Relaxed structures: Fm-3m Al(110) on Fm-3m SrTe(100)

6 cells of Al(110) on 3 of SrTe(100), with [1-1-2] along [011]; the film is strained by +2.8% and −3.0% in the plane and +0.7% along its normal. The learned potential PET-MAD placed the film on the substrate, for up to three pairs of terminations. DFT then relaxed up to 6 Å on each side of the interface, with the rest of the substrate held and the rest of the film rigid, and the same atoms of each slab alone.

The interface (Al54Sr18Te18), relaxed in r2SCAN+rVV10:
90
Lattice="4.723 0 0 0 14.169 0 0 0 44.8" pbc="T T F"
Te 0.004 0.004 6.956
Te 0.004 4.727 6.956
Te 0.004 9.45 6.956
Sr 2.368 2.364 7.082
Sr 2.368 7.087 7.082
Sr 2.368 11.81 7.082
Sr 0.007 0.005 10.298
Te 2.365 2.365 10.341
Sr 0.007 4.728 10.298
Te 2.365 7.089 10.341
Sr 0.007 9.45 10.298
Te 2.365 11.812 10.341
Te 0 0 13.648
Sr 2.361 2.361 13.648
Te 0 4.723 13.648
Sr 2.361 7.085 13.648
Te 0 9.446 13.648
Sr 2.361 11.807 13.648
Sr 0 0 16.988
Te 2.361 2.361 16.988
Sr 0 4.723 16.988
Te 2.361 7.085 16.988
Sr 0 9.446 16.988
Te 2.361 11.807 16.988
Te 4.72 0.001 20.277
Sr 2.348 2.385 20.308
Te 4.714 4.706 20.335
Sr 2.359 7.081 20.306
Te 0.003 9.465 20.321
Sr 2.368 11.79 20.299
Sr 4.719 0.005 23.517
Te 2.359 7.09 23.55
Te 2.336 2.348 23.689
Sr 0.036 4.798 23.724
Sr 4.679 9.376 23.677
Te 2.371 11.824 23.682
Al 1.533 2.333 26.496
Al 3.022 11.871 26.497
Al 4.628 7.114 26.643
Al 3.039 4.798 26.659
Al 1.499 9.42 26.678
Al 4.633 0.027 26.754
Al 3.851 2.416 27.935
Al 0.705 4.713 27.922
Al 3.834 9.503 27.947
Al 0.694 11.805 27.931
Al 2.273 0.02 28
Al 2.269 7.105 28.02
Al 1.479 2.391 29.434
Al 3.07 4.743 29.438
Al 4.633 7.106 29.444
Al 1.468 9.473 29.445
Al 3.062 11.829 29.439
Al 4.634 0.024 29.459
Al 2.271 0.026 30.833
Al 3.841 2.381 30.817
Al 0.703 4.751 30.824
Al 2.27 7.107 30.824
Al 3.837 9.463 30.829
Al 0.699 11.838 30.819
Al 4.631 0.023 32.281
Al 1.483 2.385 32.281
Al 3.057 4.746 32.281
Al 4.631 7.108 32.281
Al 1.483 9.469 32.281
Al 3.057 11.831 32.281
Al 2.269 0.023 33.722
Al 3.844 2.385 33.722
Al 0.695 4.746 33.722
Al 2.269 7.108 33.722
Al 3.844 9.469 33.722
Al 0.695 11.831 33.722
Al 4.633 0.023 35.105
Al 1.485 2.384 35.105
Al 3.059 4.746 35.105
Al 4.633 7.107 35.105
Al 1.485 9.469 35.105
Al 3.059 11.83 35.105
Al 2.27 0.019 36.576
Al 3.844 2.381 36.576
Al 0.696 4.742 36.576
Al 2.27 7.104 36.576
Al 3.844 9.465 36.576
Al 0.696 11.827 36.576
Al 4.631 0.02 37.909
Al 1.483 2.381 37.909
Al 3.057 4.743 37.909
Al 4.631 7.104 37.909
Al 1.483 9.466 37.909
Al 3.057 11.827 37.909

The strained slab of Fm-3m Al(110) alone (Al54), relaxed in r2SCAN+rVV10:
54
Lattice="4.723 0 0 0 14.169 0 0 0 25.6" pbc="T T F"
Al 4.629 0.024 7.129
Al 1.48 2.385 7.129
Al 3.054 4.747 7.129
Al 4.629 7.108 7.129
Al 1.48 9.47 7.129
Al 3.054 11.831 7.129
Al 2.267 0.024 8.493
Al 3.842 2.385 8.493
Al 0.693 4.747 8.493
Al 2.267 7.108 8.493
Al 3.841 9.47 8.493
Al 0.693 11.831 8.493
Al 4.628 0.024 9.945
Al 1.48 2.386 9.945
Al 3.054 4.747 9.945
Al 4.628 7.109 9.945
Al 1.48 9.47 9.945
Al 3.054 11.832 9.945
Al 2.267 0.025 11.335
Al 3.841 2.386 11.335
Al 0.693 4.748 11.335
Al 2.267 7.109 11.335
Al 3.841 9.471 11.335
Al 0.693 11.832 11.335
Al 4.628 0.025 12.793
Al 1.48 2.387 12.793
Al 3.054 4.748 12.793
Al 4.628 7.11 12.793
Al 1.48 9.471 12.793
Al 3.054 11.833 12.793
Al 2.267 0.025 14.233
Al 3.841 2.387 14.233
Al 0.692 4.748 14.233
Al 2.267 7.11 14.233
Al 3.841 9.471 14.233
Al 0.692 11.833 14.233
Al 4.631 0.025 15.617
Al 1.482 2.386 15.617
Al 3.057 4.748 15.617
Al 4.631 7.109 15.617
Al 1.482 9.471 15.617
Al 3.057 11.832 15.617
Al 2.268 0.021 17.087
Al 3.842 2.383 17.087
Al 0.693 4.744 17.087
Al 2.268 7.106 17.087
Al 3.842 9.467 17.087
Al 0.693 11.829 17.087
Al 4.629 0.022 18.42
Al 1.48 2.383 18.42
Al 3.055 4.745 18.42
Al 4.629 7.106 18.42
Al 1.48 9.468 18.42
Al 3.055 11.829 18.42
